Relaxed structures: Fm-3m Al(110) on F-43m VFeSb(100)

6 cells of Al(110) on 4 of VFeSb(100), with [001] along [01-1]; the film is strained by +2.0% and −3.8% in the plane and +0.8% along its normal. The learned potential PET-MAD placed the film on the substrate, for up to three pairs of terminations. DFT then relaxed up to 6 Å on each side of the interface, with the rest of the substrate held and the rest of the film rigid, and the same atoms of each slab alone.

The interface (Al54Fe32Sb32V32), relaxed in r2SCAN+rVV10:
150
Lattice="0 8.1151 0 -8.1151 0 0 0 0 48" pbc="T T F"
Fe -4.058 2.031 6.607
Fe -0.001 6.089 6.607
Sb -0.007 0.324 7.531
Sb -0.006 3.736 7.532
Sb -4.064 4.382 7.531
Sb -4.064 7.794 7.532
V -5.78 2.034 7.909
V -2.354 2.031 7.911
V -6.411 6.089 7.911
V -1.723 6.091 7.909
Fe -6.091 0.003 9.149
Fe -2.033 0.001 9.148
Fe -6.09 4.059 9.148
Fe -2.034 4.061 9.149
V -4.057 0.002 10.532
V 0 0.003 10.531
V -4.058 4.061 10.531
V 0 4.06 10.532
Sb -6.087 2.03 10.628
Sb -2.029 2.031 10.627
Sb -6.087 6.088 10.627
Sb -2.03 6.088 10.628
Fe -4.058 2.029 12.024
Fe 0 2.029 12.024
Fe -4.058 6.086 12.024
Fe 0 6.086 12.024
Sb -4.058 0 13.458
Sb 0 0 13.458
V -6.086 2.029 13.458
V -2.029 2.029 13.458
Sb -4.058 4.058 13.458
Sb 0 4.058 13.458
V -6.086 6.086 13.458
V -2.029 6.086 13.458
Fe -6.086 0 14.893
Fe -2.029 0 14.893
Fe -6.086 4.058 14.893
Fe -2.029 4.058 14.893
V -4.058 0 16.327
V 0 0 16.327
Sb -6.086 2.029 16.327
Sb -2.029 2.029 16.327
V -4.058 4.058 16.327
V 0 4.058 16.327
Sb -6.086 6.086 16.327
Sb -2.029 6.086 16.327
Fe -4.058 2.029 17.762
Fe 0 2.029 17.762
Fe -4.058 6.086 17.762
Fe 0 6.086 17.762
Sb -4.058 0 19.197
Sb 0 0 19.197
V -6.086 2.029 19.197
V -2.029 2.029 19.197
Sb -4.058 4.058 19.197
Sb 0 4.058 19.197
V -6.086 6.086 19.197
V -2.029 6.086 19.197
Fe -6.086 0 20.631
Fe -2.029 0 20.631
Fe -6.086 4.058 20.631
Fe -2.029 4.058 20.631
V -4.058 0 22.066
V 0 0 22.066
Sb -6.086 2.029 22.066
Sb -2.029 2.029 22.066
V -4.058 4.058 22.066
V 0 4.058 22.066
Sb -6.086 6.086 22.066
Sb -2.029 6.086 22.066
Fe -4.058 2.029 23.5
Fe 0 2.029 23.5
Fe -4.058 6.086 23.5
Fe 0 6.086 23.5
Sb -4.039 0.003 24.909
V -6.096 2.027 24.923
Sb -4.042 4.055 24.91
Sb -0.014 4.061 24.921
V -6.078 6.087 24.935
Sb -0.016 8.112 24.921
V -2.025 2.031 24.989
V -2.033 6.086 24.984
Fe -6.08 4.067 26.332
Fe -6.078 8.1 26.327
Fe -2.035 4.059 26.398
Fe -2.035 8.106 26.401
V -4.072 4.25 27.72
V -4.069 7.917 27.718
V -8.068 0.147 27.751
Sb -5.79 2.025 27.784
V -8.065 3.904 27.75
Sb -6.316 6.085 27.833
Sb -2.158 2.026 27.96
Sb -1.853 6.081 27.968
Fe -7.92 2.026 29.148
Fe -4.156 6.08 29.24
Al -6.274 0.045 29.979
Al -6.272 4.007 29.976
Al -0.884 0.048 30.245
Al -0.881 4.004 30.245
Al -3.602 0.179 30.268
Al -3.6 3.87 30.268
Al -2.364 6.083 31.365
Al -7.662 2.026 31.613
Al -7.739 6.083 31.551
Al -5.037 6.083 31.557
Al -4.994 2.026 31.678
Al -2.25 2.026 31.69
Al -6.347 4.068 32.989
Al -6.346 8.099 32.99
Al -3.637 4.072 33.085
Al -0.935 4.056 33.063
Al -3.637 8.095 33.085
Al -0.934 8.112 33.063
Al -4.992 2.026 34.447
Al -7.7 6.084 34.394
Al -5.003 6.084 34.426
Al -2.29 6.084 34.402
Al -7.692 2.026 34.453
Al -2.287 2.026 34.458
Al -6.339 4.055 35.882
Al -3.634 4.055 35.882
Al -0.929 4.055 35.882
Al -6.339 8.113 35.882
Al -3.634 8.113 35.882
Al -0.929 8.113 35.882
Al -7.689 2.027 37.332
Al -4.984 2.027 37.332
Al -2.279 2.027 37.332
Al -7.689 6.085 37.332
Al -4.984 6.085 37.332
Al -2.279 6.085 37.332
Al -6.335 4.055 38.703
Al -3.63 4.055 38.703
Al -0.925 4.055 38.703
Al -6.335 8.112 38.703
Al -3.63 8.112 38.703
Al -0.925 8.112 38.703
Al -7.682 2.025 40.181
Al -4.977 2.025 40.181
Al -2.272 2.025 40.181
Al -7.682 6.083 40.181
Al -4.977 6.083 40.181
Al -2.272 6.083 40.181
Al -6.326 4.053 41.514
Al -3.621 4.053 41.514
Al -0.916 4.053 41.514
Al -6.326 8.11 41.514
Al -3.621 8.11 41.514
Al -0.916 8.11 41.514

The strained slab of Fm-3m Al(110) alone (Al54), relaxed in r2SCAN+rVV10:
54
Lattice="0 8.1151 0 -8.1151 0 0 0 0 25.6" pbc="T T F"
Al -6.322 -0.001 7.152
Al -3.616 -0.001 7.152
Al -0.911 -0.001 7.152
Al -6.322 4.057 7.152
Al -3.616 4.057 7.152
Al -0.911 4.057 7.152
Al -7.674 2.028 8.497
Al -4.969 2.028 8.496
Al -2.264 2.028 8.497
Al -7.674 6.086 8.497
Al -4.969 6.086 8.497
Al -2.264 6.086 8.497
Al -6.322 0 9.97
Al -3.616 0 9.97
Al -0.911 0 9.97
Al -6.322 4.057 9.97
Al -3.616 4.057 9.97
Al -0.911 4.057 9.97
Al -7.674 2.029 11.304
Al -4.969 2.029 11.304
Al -2.264 2.029 11.304
Al -7.674 6.086 11.304
Al -4.969 6.086 11.304
Al -2.264 6.086 11.304
Al -6.322 0 12.793
Al -3.617 0 12.793
Al -0.912 0 12.793
Al -6.322 4.058 12.793
Al -3.617 4.058 12.793
Al -0.912 4.058 12.793
Al -7.672 2.03 14.243
Al -4.967 2.03 14.243
Al -2.262 2.03 14.243
Al -7.672 6.088 14.243
Al -4.967 6.088 14.243
Al -2.262 6.088 14.243
Al -6.318 0 15.614
Al -3.613 0 15.614
Al -0.908 0 15.614
Al -6.318 4.057 15.614
Al -3.613 4.057 15.614
Al -0.908 4.057 15.614
Al -7.664 2.028 17.092
Al -4.959 2.028 17.092
Al -2.254 2.028 17.092
Al -7.664 6.085 17.092
Al -4.959 6.085 17.092
Al -2.254 6.085 17.092
Al -6.309 4.055 18.425
Al -3.604 4.055 18.425
Al -0.899 4.055 18.425
Al -6.309 8.113 18.425
Al -3.604 8.113 18.425
Al -0.899 8.113 18.425
